Relaxed surfaces of Tc3Co (P63/mmc)

Miller indices refer to the conventional cell with roughly a = 5.3 Å, c = 4.3 Å. A slab's termination, or an adsorbate's site, needn't be the most stable one. Unless it was free, the lattice is the bulk crystal's, which may come from another functional.

A (0001) slab (4 Co and 12 Tc atoms), relaxed in RPBE:
16
Lattice="5.3914 0 0 -2.6957 4.669 0 0 0 20.9073" pbc="T T F"
Tc 1.348 0.778 7.307
Tc 4.044 0.778 7.307
Co 0 3.113 7.308
Tc 2.696 3.113 7.307
Tc 0 1.544 9.329
Tc -1.359 3.897 9.329
Tc 1.359 3.897 9.329
Co 2.696 1.556 9.353
Tc 1.337 0.772 11.579
Tc 4.054 0.772 11.579
Co 0 3.113 11.554
Tc 2.696 3.125 11.579
Tc 0 1.556 13.6
Co 2.696 1.556 13.599
Tc -1.348 3.891 13.6
Tc 1.348 3.891 13.6

A (0001) slab with N added as an adsorbate (4 Co, 1 N and 12 Tc atoms), relaxed in RPBE with the first 8 atoms held:
17
Lattice="5.3914 0 0 -2.6957 4.669 0 0 0 20.9073" pbc="T T F"
Tc 1.348 0.778 6.057
Tc 4.044 0.778 6.057
Co 0 3.113 6.058
Tc 2.696 3.113 6.057
Tc 0 1.544 8.079
Co 2.696 1.556 8.103
Tc -1.359 3.897 8.079
Tc 1.359 3.897 8.079
Tc 1.351 0.78 10.303
Tc 4.047 0.772 10.313
Co 0.005 3.115 10.318
Tc 2.692 3.119 10.313
Tc 1.366 3.901 12.321
Tc -0.014 1.592 12.401
Co 2.723 1.572 12.419
Tc -1.324 3.861 12.401
N 1.411 0.814 13.444

A (0001) slab with N added as an adsorbate (4 Co, 1 N and 12 Tc atoms), relaxed in RPBE with the first 8 atoms held:
17
Lattice="5.3914 0 0 -2.6957 4.669 0 0 0 20.9073" pbc="T T F"
Tc 1.348 0.778 6.057
Tc 4.044 0.778 6.057
Co 0 3.113 6.058
Tc 2.696 3.113 6.057
Tc 0 1.544 8.079
Co 2.696 1.556 8.103
Tc -1.359 3.897 8.079
Tc 1.359 3.897 8.079
Co 0 3.113 10.199
Tc 1.349 0.779 10.332
Tc 4.042 0.779 10.332
Tc 2.696 3.111 10.332
Co 2.696 1.556 12.304
Tc 0 1.602 12.418
Tc -1.308 3.868 12.418
Tc 1.308 3.868 12.418
N 0 0 13.541

A (0001) slab with N added as an adsorbate (4 Co, 1 N and 12 Tc atoms), relaxed in RPBE with the first 8 atoms held:
17
Lattice="5.3914 0 0 -2.6957 4.669 0 0 0 20.9073" pbc="T T F"
Tc 1.348 0.778 6.057
Tc 4.044 0.778 6.057
Co 0 3.113 6.058
Tc 2.696 3.113 6.057
Tc 0 1.544 8.079
Co 2.696 1.556 8.103
Tc -1.359 3.897 8.079
Tc 1.359 3.897 8.079
Tc 1.352 0.782 10.318
Tc 4.039 0.782 10.318
Co 0 3.112 10.274
Tc 2.696 3.108 10.319
Co 2.696 1.557 12.297
Tc 0 1.486 12.425
Tc -1.41 3.929 12.425
Tc 1.41 3.929 12.425
N 0 3.114 13.491
